Relaxed structures: Gd3Si5 on InAs(110)

The contact is strained to fit the semiconductor's face, in one or more orientations, and the learned potential PET-MAD chose the terminations. DFT then relaxed each cell, with the semiconductor's middle held.

A periodic cell with two interfaces (As47Gd33In45Si40), relaxed in r2SCAN:
165
Lattice="8.6379 0 0 0 12.2159 0 4.3064 4.6728 40.2288" pbc="T T T"
As 2.159 1.527 1.08
As 6.478 1.527 1.08
In 4.319 6.108 1.08
In 8.638 6.108 1.08
As 2.159 7.635 1.08
As 6.478 7.635 1.08
In 4.319 12.216 1.08
In 8.638 12.216 1.08
In 2.16 3.054 3.239
In 6.478 3.054 3.239
As 4.319 4.581 3.239
As 8.638 4.581 3.239
In 2.16 9.162 3.239
In 6.478 9.162 3.239
As 4.319 10.689 3.239
As 8.638 10.689 3.239
As 2.16 1.527 5.399
As 6.478 1.527 5.399
In 4.319 6.108 5.399
In 8.638 6.108 5.399
As 2.16 7.635 5.399
As 6.478 7.635 5.399
In 4.319 12.216 5.399
In 8.638 12.216 5.399
In 2.157 3.059 7.546
In 6.476 3.059 7.546
In 2.156 9.154 7.548
In 6.475 9.154 7.549
As 4.316 10.671 7.515
As 8.635 10.671 7.515
As 4.316 4.566 7.577
As 8.635 4.566 7.577
In 4.314 12.164 9.649
In 8.633 12.164 9.649
In 4.313 6.181 9.677
In 8.633 6.181 9.677
As 2.154 7.686 9.671
As 6.473 7.685 9.671
As 2.155 1.59 9.808
As 6.474 1.59 9.808
As 4.314 10.622 11.95
As 8.632 10.621 11.951
As 4.312 5.099 12.095
As 8.632 5.099 12.095
In 2.153 3.5 12.164
In 6.472 3.499 12.163
In 2.159 8.543 12.265
In 6.474 8.544 12.264
Gd 2.154 12.541 12.343
Gd 6.473 12.54 12.343
Gd 4.313 2.844 14.502
Gd 8.63 2.844 14.502
Gd 4.311 6.904 14.471
Gd 8.631 6.904 14.47
Gd 4.312 10.985 14.875
Gd 8.631 10.985 14.875
Si 2.153 12.946 15.33
Si 6.472 12.948 15.331
Si 2.153 4.888 15.375
Si 6.472 4.888 15.378
Si 2.152 9.03 15.487
Si 6.471 9.031 15.488
Si 2.152 2.825 16.634
Si 6.471 2.827 16.635
Si 2.151 6.928 16.646
Si 6.471 6.929 16.653
Si 2.152 11.029 17.04
Si 6.471 11.033 17.038
Gd 4.312 4.899 17.696
Gd 8.631 4.899 17.696
Gd 4.31 8.777 17.747
Gd 8.632 8.777 17.747
Gd 4.308 13.185 17.74
Gd 8.634 13.185 17.74
Si 2.153 2.983 18.987
Si 6.471 2.972 18.988
Si 2.153 6.724 19.004
Si 6.472 6.722 19.016
Si 2.152 9.051 19.802
Si 6.471 9.055 19.784
Si 2.152 12.886 19.782
Si 6.471 12.86 19.76
Gd 4.303 10.966 20.988
Gd 8.639 10.966 20.988
Gd 4.312 2.688 21.056
Gd 8.63 2.688 21.057
Gd 4.303 7.016 21.069
Gd 8.639 7.016 21.068
Si 6.47 4.858 21.887
Si 10.789 4.853 21.914
Si 6.471 12.872 22.147
Si 10.79 9.029 22.196
Si 6.471 9.073 22.173
Si 10.79 12.88 22.174
Si 6.471 2.838 23.194
Si 10.79 2.849 23.221
Si 10.79 6.847 23.244
Si 6.471 6.892 23.174
Gd 4.312 8.793 24.333
Gd 8.631 8.793 24.333
Gd 4.329 13.099 24.303
Gd 8.613 13.099 24.303
Gd 4.333 4.867 24.353
Gd 8.608 4.867 24.354
Si 6.472 10.878 25.004
Si 10.791 10.9 25.024
Si 6.47 6.925 25.487
Si 6.47 15.038 25.532
Si 10.788 6.822 25.61
Si 10.789 15.15 25.583
Si 6.471 12.825 26.339
Si 10.79 12.896 26.348
Si 6.471 9.03 26.593
Si 10.791 8.992 26.629
As 6.473 4.734 27.307
Gd 4.308 10.941 27.47
Gd 8.635 10.941 27.47
In 10.791 4.884 27.666
Gd 4.435 7.154 27.657
Gd 8.507 7.154 27.657
Gd 4.397 14.697 27.69
Gd 8.544 14.698 27.69
As 6.472 12.564 28.69
As 10.791 12.598 28.673
Gd 6.47 4.949 30.057
In 10.789 7.626 30.067
In 6.469 8.075 30.095
As 4.206 9.459 30.116
As 8.733 9.458 30.116
As 4.308 15.498 30.622
As 8.632 15.498 30.623
In 10.789 14.002 30.886
In 6.47 13.935 30.972
In 4.283 10.617 32.513
In 8.654 10.617 32.512
As 6.469 6.377 32.575
As 10.788 6.388 32.567
In 4.262 4.854 32.824
In 8.675 4.854 32.825
As 6.468 12.122 32.796
As 10.787 12.202 32.756
In 6.466 7.727 34.83
In 10.785 7.727 34.83
As 4.306 9.254 34.83
As 8.625 9.254 34.83
In 6.466 13.835 34.83
In 10.785 13.835 34.83
As 4.306 15.362 34.83
As 8.625 15.362 34.83
In 4.306 4.673 36.99
In 8.625 4.673 36.99
As 6.466 6.2 36.99
As 10.785 6.2 36.99
In 4.306 10.781 36.99
In 8.625 10.781 36.99
As 6.466 12.308 36.99
As 10.785 12.308 36.99
In 6.466 7.727 39.149
In 10.785 7.727 39.149
As 4.306 9.254 39.149
As 8.625 9.254 39.149
In 6.466 13.835 39.149
In 10.785 13.835 39.149
As 4.306 15.362 39.149
As 8.625 15.362 39.149
